Relaxed structures from a DFT study of Si on C's site near the interface of SiO2 on 4H-SiC(1-100)

They can include metastable forms and reference structures, such as a clean host or a free molecule. Learned potentials proposed many of the starting structures, and made any amorphous part.

A periodic cell (C79H4O69Si113, charge -2), relaxed in r2SCAN:
265
Lattice="12.3112 0 0 0 10.0772 0 -0.1149 0.7693 25.09" pbc="T T T"
Si 7.605 5.168 0.18
Si 4.505 5.284 0.177
C 7.742 7.074 0.194
C 1.464 7.178 0.233
C 4.578 7.196 0.158
H 3.004 10.03 0.169
Si 1.455 5.287 0.306
Si 10.724 5.143 0.353
C 10.722 7.035 0.376
C 6.052 4.581 1.041
Si 6.067 2.696 1.132
Si 3.002 2.783 1.119
C 9.127 4.542 1.124
Si 3.027 7.764 1.134
Si 6.138 7.777 1.052
Si 12.269 2.647 1.153
Si 9.156 2.697 1.223
C 12.277 4.534 1.167
C 3.009 4.678 1.178
Si 9.189 7.76 1.198
Si 12.258 7.758 1.19
C 3.013 9.632 1.193
C 12.207 9.636 1.188
C 6.138 9.659 1.153
C 9.163 9.655 1.175
Si 1.471 0.196 2.045
Si 4.562 0.206 2.023
C 1.502 2.088 2.023
C 4.523 2.105 1.997
Si 7.633 0.193 2.089
Si 10.696 0.187 2.096
C 7.6 2.089 2.055
C 10.716 2.082 2.062
C 6.118 7.121 2.844
Si 6.079 5.221 2.873
Si 9.149 5.214 2.917
Si 12.254 5.201 2.949
Si 3.014 5.252 2.948
C 3.021 7.141 2.914
C 9.177 7.111 2.943
C 12.258 7.103 2.942
Si 1.483 2.709 3.818
Si 4.536 2.713 3.8
Si 7.611 2.709 3.823
Si 10.71 2.705 3.833
C 1.481 4.599 3.835
C 4.553 4.605 3.797
C 7.609 4.597 3.791
C 10.697 4.593 3.808
Si 1.482 7.75 3.832
Si 7.63 7.74 3.812
Si 10.717 7.735 3.841
Si 4.569 7.756 3.786
C 1.468 9.638 3.817
C 4.56 9.644 3.798
C 7.631 9.628 3.837
C 10.704 9.625 3.847
Si 3.013 0.188 4.708
Si 6.087 0.191 4.713
Si 9.166 0.186 4.731
Si 12.249 0.189 4.729
C 3.011 2.085 4.697
C 6.073 2.085 4.687
C 9.158 2.083 4.69
C 12.252 2.085 4.702
Si 1.47 5.229 5.622
Si 4.548 5.23 5.587
Si 7.617 5.229 5.584
Si 10.701 5.226 5.599
C 1.476 7.124 5.604
C 4.559 7.128 5.565
C 7.626 7.122 5.578
C 10.71 7.119 5.604
Si 3 2.709 6.487
Si 6.072 2.707 6.472
Si 9.161 2.709 6.471
Si 12.241 2.709 6.492
C 3.014 4.601 6.492
C 6.079 4.596 6.457
C 9.159 4.6 6.463
C 12.232 4.599 6.489
Si 3.02 7.747 6.494
Si 9.166 7.748 6.488
Si 12.245 7.748 6.512
Si 6.092 7.75 6.477
C 3.007 9.634 6.477
C 6.087 9.638 6.475
C 9.17 9.635 6.49
C 12.245 9.636 6.493
C 4.535 2.085 7.347
C 7.618 2.084 7.334
C 10.692 2.093 7.347
C 1.464 2.087 7.369
Si 1.47 10.271 7.395
Si 4.543 10.268 7.372
Si 7.629 10.268 7.371
Si 10.709 10.275 7.393
Si 6.074 5.225 8.238
C 6.099 7.121 8.236
Si 3.009 5.224 8.298
Si 9.165 5.231 8.255
Si 12.224 5.227 8.289
C 3.022 7.122 8.27
C 9.165 7.125 8.251
C 12.238 7.124 8.284
Si 4.516 2.704 9.137
Si 7.614 2.71 9.113
C 7.612 4.599 9.084
Si 7.633 7.752 9.148
C 4.547 9.629 9.127
C 7.637 9.636 9.135
Si 1.441 2.693 9.178
Si 10.697 2.712 9.15
C 1.447 4.59 9.151
C 4.566 4.596 9.163
C 10.677 4.608 9.182
Si 4.58 7.745 9.153
Si 1.477 7.754 9.174
Si 10.688 7.756 9.176
C 1.465 9.637 9.162
C 10.714 9.64 9.158
C 6.067 2.071 9.947
C 2.991 2.069 10.027
C 9.145 2.083 9.984
C 12.198 2.093 10.021
Si 6.084 10.268 10
Si 9.181 10.28 10.038
Si 3.01 10.255 10.057
Si 12.245 10.287 10.091
Si 7.608 5.237 10.841
Si 1.446 5.232 10.931
C 1.485 7.132 10.941
C 4.639 7.12 10.924
C 7.645 7.135 10.926
Si 4.603 5.225 10.983
Si 10.68 5.259 11.002
C 10.663 7.152 10.962
Si 6.044 2.672 11.704
C 3.01 4.631 11.729
Si 2.92 2.725 11.838
Si 9.18 2.685 11.762
C 6.176 4.552 11.846
C 9.083 4.567 11.759
Si 3.086 7.708 11.796
Si 6.142 7.805 11.828
Si 12.233 7.76 11.803
C 3.051 9.571 11.802
C 6.109 9.671 11.761
C 9.192 9.69 11.821
Si -0.032 2.734 11.899
C 12.201 4.668 11.89
Si 9.148 7.822 11.852
C 12.252 9.609 11.872
C 4.569 2.096 12.629
C 7.593 2.113 12.58
Si 7.625 10.336 12.645
C 10.662 2.076 12.662
Si 4.562 10.296 12.663
Si 1.526 10.148 12.793
Si 10.749 10.296 12.778
O 8.658 4.975 13.133
O 3.308 6.923 13.236
O 12.139 7.079 13.293
Si 2.979 5.327 13.437
Si 7.127 4.432 13.508
O 6.375 7.49 13.463
O 8.962 7.575 13.493
Si 1.515 2.208 13.565
Si 0.047 5.482 13.581
H 10.667 2.488 13.68
O 7.349 2.828 13.843
O 1.744 9.156 14.108
H 4.603 9.803 14.061
O 1.541 5.298 14.172
O 7.594 9.737 14.172
Si 4.055 2.744 14.282
O 3.989 4.413 14.309
Si 7.648 8.111 14.314
O 10.841 9.793 14.36
O 11.396 5.11 14.842
O 2.692 2.063 14.854
O 6.546 5.019 14.869
O 5.063 2.424 15.512
Si 1.783 8.739 15.639
O 2.818 7.485 15.859
O 7.668 7.842 15.916
Si 11.235 9.377 15.876
O 0.226 8.404 16.024
Si 11.514 4.686 16.389
O 11.138 3.113 16.497
Si 6.284 5.112 16.456
O 5.261 6.367 16.603
O 9.972 8.719 16.631
O 2.329 9.93 16.63
O 11.62 0.594 16.761
Si 4.071 7.399 16.889
Si 4.527 2.863 16.968
O 7.79 5.213 16.982
O 3.197 3.794 17.118
O 0.69 4.872 17.05
O 4.676 8.924 17.058
Si 8.521 8.355 17.224
O 10.434 5.495 17.287
Si 11.841 2.004 17.435
O 5.71 3.896 17.393
Si 3.628 10.08 17.588
O 1.088 2.365 17.686
O 4.283 1.472 17.781
Si 1.737 3.852 17.774
Si 8.978 5.538 17.982
O 7.78 9.619 17.991
O 3.365 7.022 18.311
O 8.7 7.129 18.32
O 11.167 2.095 18.905
O 8.915 4.382 19.144
O 3.202 9.596 19.091
O 1.921 4.272 19.339
Si 8.048 10.211 19.506
Si 3.374 8.051 19.555
O 9.626 9.818 19.623
O 7.919 1.798 19.779
O 4.84 7.878 20.203
Si 8.602 3.26 20.295
O 11.718 8.166 20.332
Si 11.349 2.157 20.503
O 2.117 7.69 20.485
O 7.067 9.341 20.525
Si 10.706 9.387 20.74
Si 1.277 4.332 20.811
O 9.964 2.797 21.047
O 0.255 3.091 21
O 0.468 5.743 20.973
Si 0.646 7.355 21.042
O 11.576 0.646 21.065
Si 6.143 8.103 21.109
O 6.942 6.689 21.248
O 7.827 4.183 21.431
O 2.473 4.157 21.928
O 9.707 8.976 21.937
Si 7.817 5.651 22.154
O 9.255 6.434 22.343
O 0.613 7.87 22.565
O 5.523 8.348 22.582
Si 9.39 7.899 23.064
O 2.918 8.957 23.111
Si 2.733 4.514 23.483
Si 1.383 8.778 23.641
Si 4.454 8.929 23.624
O 7.315 5.469 23.7
O 0.737 10.29 23.677
O 4.926 10.505 23.736
O 4.078 5.431 23.751
O 7.613 0.901 23.855
O 10.463 0.868 23.886
O 1.439 5.418 23.892
O 8.01 8.247 23.894
H 10.665 5.5 24.031
O 10.661 8.129 24.049
Si 11.955 1.029 24.562
Si 6.137 1.122 24.554
Si 9.038 1.205 24.601
O 2.841 3.265 24.556
O 5.926 2.733 24.736
O 12.194 2.649 24.758
O 9.049 2.828 24.806

A periodic cell (C79H4O69Si113, charge -1, net moment 1 μB), relaxed in r2SCAN:
265
Lattice="12.3112 0 0 0 10.0772 0 -0.1149 0.7693 25.09" pbc="T T T"
Si 7.606 5.17 0.179
Si 4.509 5.286 0.177
C 7.743 7.076 0.195
C 1.467 7.18 0.236
C 4.58 7.198 0.16
H 3.007 10.031 0.171
Si 1.458 5.289 0.306
Si 10.726 5.145 0.35
C 10.723 7.037 0.376
C 6.055 4.583 1.045
Si 6.07 2.698 1.134
Si 3.005 2.785 1.12
C 9.129 4.544 1.125
Si 3.03 7.765 1.133
Si 6.14 7.778 1.051
Si 12.272 2.649 1.153
Si 9.159 2.699 1.223
C 12.278 4.536 1.167
C 3.012 4.679 1.18
Si 9.191 7.762 1.197
Si 12.26 7.76 1.188
C 3.016 9.633 1.195
C 12.21 9.638 1.19
C 6.141 9.661 1.155
C 9.166 9.657 1.176
Si 1.473 0.197 2.042
Si 4.565 0.208 2.022
C 1.504 2.09 2.026
C 4.526 2.106 2.001
Si 7.637 0.194 2.088
Si 10.698 0.188 2.094
C 7.605 2.091 2.06
C 10.719 2.083 2.065
C 6.121 7.122 2.847
Si 6.082 5.223 2.872
Si 9.152 5.215 2.914
Si 12.257 5.203 2.946
Si 3.016 5.254 2.946
C 3.024 7.142 2.916
C 9.179 7.112 2.944
C 12.26 7.104 2.942
Si 1.484 2.71 3.816
Si 4.539 2.714 3.799
Si 7.617 2.71 3.824
Si 10.713 2.706 3.832
C 1.483 4.599 3.837
C 4.556 4.605 3.799
C 7.613 4.598 3.793
C 10.699 4.594 3.809
Si 7.633 7.741 3.809
Si 10.719 7.736 3.837
Si 1.484 7.751 3.828
Si 4.572 7.757 3.783
C 1.47 9.639 3.818
C 4.563 9.645 3.8
C 7.636 9.629 3.84
C 10.707 9.625 3.849
Si 3.016 0.189 4.703
Si 6.09 0.192 4.709
Si 9.171 0.186 4.731
Si 12.251 0.189 4.725
C 3.012 2.086 4.699
C 6.077 2.086 4.687
C 9.165 2.083 4.7
C 12.254 2.086 4.706
Si 1.472 5.23 5.617
Si 4.552 5.232 5.582
Si 7.621 5.23 5.58
Si 10.703 5.228 5.595
C 1.478 7.125 5.605
C 4.562 7.129 5.566
C 7.63 7.123 5.58
C 10.713 7.12 5.605
Si 3.002 2.71 6.482
Si 6.078 2.708 6.464
Si 9.167 2.709 6.477
Si 12.243 2.71 6.49
C 3.016 4.601 6.491
C 6.083 4.597 6.456
C 9.164 4.599 6.466
C 12.234 4.6 6.491
Si 3.023 7.748 6.487
Si 9.17 7.749 6.486
Si 12.247 7.748 6.506
Si 6.096 7.751 6.472
C 3.01 9.636 6.478
C 6.091 9.638 6.476
C 9.174 9.636 6.495
C 12.247 9.636 6.495
C 4.542 2.084 7.34
C 7.622 2.084 7.337
C 1.463 2.087 7.373
C 10.702 2.092 7.366
Si 1.471 10.27 7.388
Si 4.548 10.267 7.363
Si 7.632 10.268 7.37
Si 10.713 10.273 7.393
Si 6.08 5.229 8.229
C 6.104 7.123 8.236
Si 3.014 5.227 8.288
Si 9.167 5.233 8.251
Si 12.225 5.229 8.283
C 3.024 7.123 8.27
C 9.169 7.126 8.255
C 12.239 7.124 8.285
Si 4.532 2.708 9.112
Si 7.617 2.711 9.108
C 1.45 4.592 9.15
C 7.615 4.6 9.084
Si 4.585 7.745 9.146
Si 7.636 7.753 9.147
C 4.551 9.629 9.124
C 7.639 9.637 9.139
Si 1.443 2.699 9.167
Si 10.703 2.715 9.161
C 4.572 4.598 9.158
C 10.681 4.609 9.186
Si 1.478 7.753 9.165
Si 10.69 7.757 9.175
C 1.466 9.639 9.162
C 10.718 9.643 9.165
C 6.069 2.073 9.948
C 3.002 2.067 9.994
C 9.147 2.082 9.989
Si 3.015 10.247 10.042
Si 6.087 10.267 9.998
Si 9.181 10.277 10.04
C 12.219 2.102 10.075
Si 12.249 10.281 10.097
Si 7.609 5.241 10.836
Si 1.449 5.236 10.921
C 1.486 7.129 10.937
C 4.644 7.121 10.921
C 7.645 7.137 10.928
Si 4.619 5.233 10.97
Si 10.669 5.266 10.994
C 10.66 7.15 10.968
Si 3.002 2.736 11.749
Si 6.044 2.679 11.699
C 3.024 4.633 11.722
Si 9.147 2.683 11.761
C 6.179 4.555 11.845
C 9.079 4.564 11.758
Si 3.09 7.701 11.78
Si 12.229 7.746 11.8
Si 6.143 7.806 11.831
C 3.055 9.564 11.793
C 6.103 9.674 11.765
C 9.187 9.688 11.828
Si 12.176 2.77 11.925
C 12.195 4.673 11.89
Si 9.142 7.82 11.859
C 12.243 9.595 11.873
C 4.56 2.107 12.633
C 7.571 2.11 12.59
C 10.612 2.072 12.685
Si 4.559 10.293 12.663
Si 7.619 10.332 12.653
Si 1.526 10.061 12.784
Si 10.737 10.284 12.789
O 8.665 4.966 13.134
O 3.288 6.935 13.234
O 12.171 7.075 13.298
Si 1.487 2.143 13.37
Si 2.998 5.341 13.428
Si 7.131 4.438 13.51
O 6.371 7.491 13.465
O 8.959 7.572 13.499
Si 0.053 5.481 13.588
H 10.589 2.478 13.706
O 7.326 2.829 13.849
O 1.552 5.214 14.14
O 1.755 9.128 14.113
H 4.586 9.825 14.069
O 7.59 9.733 14.178
Si 4.047 2.797 14.268
O 4.043 4.455 14.291
Si 7.645 8.106 14.326
O 10.86 9.795 14.368
O 2.548 2.304 14.684
O 11.41 5.105 14.844
O 6.564 5.026 14.872
O 4.932 2.329 15.523
Si 1.799 8.744 15.657
O 2.821 7.485 15.881
O 7.666 7.837 15.925
Si 11.238 9.38 15.895
O 0.243 8.423 16.043
Si 11.514 4.686 16.399
O 11.145 3.111 16.489
Si 6.292 5.107 16.459
O 5.255 6.346 16.611
O 9.972 8.708 16.624
O 2.381 9.976 16.574
O 11.611 0.6 16.773
Si 4.075 7.384 16.916
Si 4.511 2.836 16.999
O 0.695 4.871 17.049
O 7.787 5.211 17.003
O 3.191 3.773 17.13
O 4.682 8.906 17.086
Si 8.522 8.355 17.234
O 5.723 3.853 17.341
O 10.432 5.497 17.284
Si 11.831 2.009 17.452
Si 3.637 10.069 17.605
O 1.082 2.363 17.689
O 4.296 1.457 17.832
Si 1.729 3.849 17.792
Si 8.982 5.538 17.998
O 7.784 9.623 17.99
O 3.368 6.994 18.329
O 8.706 7.13 18.327
O 11.157 2.113 18.915
O 3.147 9.567 19.075
O 8.926 4.381 19.154
O 1.912 4.274 19.348
Si 8.052 10.213 19.51
Si 3.362 8.033 19.569
O 9.63 9.814 19.619
O 7.924 1.799 19.781
O 4.836 7.901 20.201
Si 8.604 3.259 20.307
O 11.716 8.16 20.335
Si 11.345 2.157 20.517
O 2.114 7.661 20.5
O 7.07 9.342 20.523
Si 10.706 9.383 20.741
Si 1.271 4.33 20.826
O 0.258 3.083 21.01
O 0.452 5.734 20.988
O 9.962 2.795 21.065
Si 0.636 7.345 21.055
Si 6.143 8.108 21.11
O 11.577 10.719 21.061
O 6.935 6.69 21.244
O 7.823 4.185 21.432
O 2.475 4.157 21.931
O 9.703 8.981 21.937
Si 7.811 5.655 22.155
O 9.249 6.438 22.344
O 0.608 7.871 22.573
O 5.523 8.35 22.583
Si 9.386 7.903 23.065
O 2.919 8.956 23.111
Si 2.738 4.514 23.486
Si 1.385 8.78 23.642
Si 4.455 8.932 23.625
O 7.31 5.472 23.701
O 0.741 10.293 23.68
O 4.926 10.507 23.74
O 4.083 5.43 23.754
O 7.615 0.903 23.856
O 10.465 0.87 23.887
O 1.443 5.418 23.894
O 8.008 8.252 23.897
H 10.664 5.501 24.029
O 10.657 8.132 24.049
Si 11.957 1.031 24.561
Si 6.139 1.124 24.554
Si 9.041 1.207 24.599
O 2.845 3.265 24.56
O 5.93 2.735 24.74
O 12.196 2.651 24.76
O 9.052 2.83 24.809

A periodic cell (C79H4O69Si113), relaxed in r2SCAN:
265
Lattice="12.3112 0 0 0 10.0772 0 -0.1149 0.7693 25.09" pbc="T T T"
Si 7.612 5.176 0.18
Si 4.517 5.291 0.175
C 7.749 7.081 0.195
C 1.476 7.187 0.236
C 4.587 7.203 0.16
H 3.016 10.038 0.17
Si 10.735 5.152 0.346
Si 1.467 5.297 0.305
C 10.73 7.044 0.372
C 6.063 4.588 1.048
Si 6.148 7.784 1.048
Si 6.08 2.704 1.133
Si 3.013 2.792 1.121
C 9.139 4.55 1.123
Si 3.038 7.772 1.129
Si 9.169 2.706 1.22
Si 12.28 2.657 1.151
C 12.287 4.543 1.167
C 3.02 4.685 1.181
Si 9.199 7.769 1.192
Si 12.268 7.768 1.182
C 3.025 9.64 1.194
C 12.218 9.646 1.188
C 6.15 9.667 1.155
C 9.175 9.663 1.173
Si 1.481 0.204 2.038
Si 4.574 0.214 2.018
C 1.512 2.097 2.027
C 4.535 2.112 2.002
Si 7.647 0.201 2.084
Si 10.707 0.195 2.09
C 7.617 2.097 2.061
C 10.728 2.09 2.066
C 6.13 7.129 2.848
Si 6.092 5.229 2.869
Si 9.162 5.223 2.909
Si 12.265 5.21 2.942
Si 3.025 5.261 2.943
C 3.033 7.149 2.916
C 9.189 7.119 2.942
C 12.268 7.111 2.94
Si 1.493 2.717 3.813
Si 4.549 2.721 3.795
Si 7.631 2.717 3.822
Si 10.723 2.714 3.829
C 1.491 4.607 3.837
C 4.565 4.612 3.799
C 7.625 4.605 3.793
C 10.709 4.601 3.81
Si 7.644 7.748 3.804
Si 10.728 7.743 3.831
Si 1.493 7.758 3.822
Si 4.582 7.764 3.778
C 1.479 9.646 3.818
C 7.648 9.636 3.84
C 10.716 9.632 3.848
C 4.573 9.652 3.8
Si 3.025 0.196 4.696
Si 6.102 0.198 4.702
Si 9.182 0.193 4.728
Si 12.259 0.196 4.719
C 3.021 2.092 4.699
C 6.09 2.092 4.684
C 9.18 2.09 4.71
C 12.262 2.093 4.71
Si 1.48 5.238 5.611
Si 4.561 5.239 5.577
Si 7.633 5.238 5.575
Si 10.713 5.236 5.589
C 1.486 7.132 5.604
C 4.571 7.136 5.566
C 7.642 7.13 5.58
C 10.721 7.127 5.604
Si 3.013 2.717 6.474
Si 6.095 2.716 6.451
Si 9.182 2.717 6.483
Si 12.253 2.719 6.486
C 3.024 4.608 6.491
C 6.094 4.603 6.453
C 9.176 4.606 6.47
C 12.242 4.608 6.493
Si 3.031 7.754 6.479
Si 6.107 7.757 6.464
Si 9.18 7.756 6.481
Si 12.254 7.755 6.499
C 3.019 9.643 6.477
C 6.104 9.644 6.474
C 9.186 9.644 6.498
C 12.255 9.643 6.496
C 4.559 2.089 7.323
C 7.634 2.091 7.341
C 1.468 2.093 7.375
C 10.723 2.1 7.392
Si 1.479 10.275 7.379
Si 4.561 10.272 7.351
Si 7.643 10.275 7.366
Si 10.724 10.279 7.393
Si 6.091 5.236 8.22
Si 9.174 5.241 8.248
C 6.114 7.129 8.232
Si 3.023 5.234 8.279
Si 12.23 5.238 8.277
C 3.03 7.13 8.268
C 9.178 7.134 8.256
C 12.243 7.132 8.285
Si 4.56 2.714 9.077
Si 7.627 2.719 9.105
C 7.623 4.607 9.085
Si 4.595 7.747 9.133
Si 7.643 7.76 9.143
C 4.564 9.63 9.118
C 7.649 9.644 9.141
Si 1.456 2.709 9.157
Si 10.714 2.725 9.181
C 1.456 4.599 9.151
C 4.58 4.604 9.154
C 10.689 4.616 9.195
Si 1.482 7.756 9.155
Si 10.695 7.767 9.17
C 1.471 9.646 9.161
C 10.728 9.655 9.173
C 3.03 2.063 9.937
C 6.078 2.079 9.949
C 9.155 2.089 10.002
Si 3.03 10.241 10.018
Si 6.096 10.272 9.993
Si 9.185 10.283 10.043
C 12.251 2.114 10.14
Si 12.26 10.28 10.101
Si 7.608 5.25 10.832
Si 1.449 5.245 10.916
C 1.486 7.133 10.935
C 4.651 7.121 10.912
C 7.646 7.145 10.928
Si 4.631 5.238 10.96
Si 10.654 5.287 10.989
C 10.655 7.163 10.969
Si 3.068 2.749 11.64
Si 6.042 2.688 11.698
C 3.027 4.633 11.724
Si 9.121 2.691 11.766
C 6.179 4.56 11.846
C 9.075 4.572 11.76
Si 3.102 7.692 11.759
Si 12.222 7.746 11.792
Si 6.146 7.811 11.83
C 3.067 9.553 11.779
C 6.104 9.682 11.764
C 9.187 9.697 11.836
Si 12.091 2.84 11.946
C 12.182 4.707 11.902
Si 9.137 7.828 11.865
C 12.244 9.596 11.874
C 4.537 2.117 12.627
C 7.552 2.115 12.605
C 10.581 2.086 12.715
Si 4.563 10.293 12.66
Si 7.615 10.335 12.664
Si 1.542 9.963 12.773
Si 10.729 10.287 12.8
Si 1.52 2.079 13.149
O 8.665 4.963 13.137
O 3.282 6.948 13.228
O 12.17 7.106 13.306
Si 2.998 5.36 13.43
Si 7.127 4.45 13.513
O 6.366 7.497 13.462
O 8.954 7.576 13.502
Si 0.041 5.518 13.601
H 10.521 2.481 13.739
O 7.301 2.837 13.861
O 1.544 5.211 14.117
O 1.754 9.136 14.145
H 4.576 9.838 14.068
Si 3.981 2.841 14.236
O 7.586 9.734 14.185
O 4.055 4.488 14.298
Si 7.638 8.104 14.334
O 10.885 9.813 14.375
O 2.38 2.513 14.488
O 11.407 5.104 14.844
O 6.57 5.053 14.868
O 4.723 2.234 15.508
Si 1.792 8.737 15.693
O 2.808 7.476 15.897
O 7.65 7.828 15.929
Si 11.228 9.378 15.912
O 0.234 8.42 16.056
Si 11.493 4.68 16.405
O 11.142 3.098 16.469
Si 6.273 5.094 16.454
O 5.231 6.323 16.621
O 9.954 8.701 16.609
O 2.381 9.987 16.575
O 11.602 0.596 16.788
Si 4.062 7.368 16.94
Si 4.449 2.804 16.998
O 7.749 5.191 17.038
O 3.151 3.765 17.13
O 0.669 4.873 17.058
O 4.667 8.893 17.103
O 5.698 3.791 17.249
Si 8.508 8.349 17.241
O 10.396 5.482 17.271
Si 11.808 2.009 17.467
Si 3.626 10.054 17.633
O 1.061 2.363 17.696
Si 1.697 3.854 17.814
O 4.277 1.445 17.867
Si 8.959 5.527 18.014
O 7.776 9.621 17.988
O 3.352 6.975 18.345
O 8.696 7.123 18.327
O 11.131 2.131 18.922
O 3.114 9.542 19.086
O 8.926 4.374 19.168
O 1.891 4.281 19.361
Si 8.049 10.208 19.513
Si 3.349 8.012 19.59
O 9.627 9.804 19.61
O 7.921 1.793 19.784
O 4.831 7.898 20.2
Si 8.597 3.251 20.323
O 11.71 8.149 20.338
Si 11.334 2.153 20.528
O 2.107 7.634 20.52
O 7.066 9.335 20.519
Si 10.7 9.375 20.738
Si 1.257 4.327 20.846
O 0.25 3.074 21.017
O 0.432 5.724 21.01
O 11.575 10.711 21.049
O 9.952 2.784 21.083
Si 0.623 7.335 21.071
Si 6.14 8.102 21.111
O 6.931 6.684 21.241
O 7.814 4.181 21.44
O 2.472 4.154 21.936
O 9.695 8.983 21.934
Si 7.808 5.653 22.157
O 9.245 6.438 22.343
O 0.6 7.877 22.583
O 5.525 8.348 22.582
Si 9.383 7.904 23.063
O 2.924 8.957 23.108
Si 2.745 4.516 23.488
Si 1.39 8.787 23.641
Si 4.46 8.936 23.623
O 7.311 5.475 23.705
O 0.751 10.301 23.678
O 4.934 10.51 23.739
O 4.09 5.432 23.754
O 7.623 0.909 23.854
O 10.475 0.877 23.883
O 1.451 5.423 23.895
O 8.005 8.255 23.897
H 10.676 5.505 24.026
O 10.655 8.138 24.046
Si 11.966 1.04 24.557
Si 6.148 1.129 24.55
Si 9.05 1.214 24.594
O 2.852 3.268 24.563
O 5.939 2.74 24.742
O -0.107 2.659 24.761
O 9.062 2.836 24.807
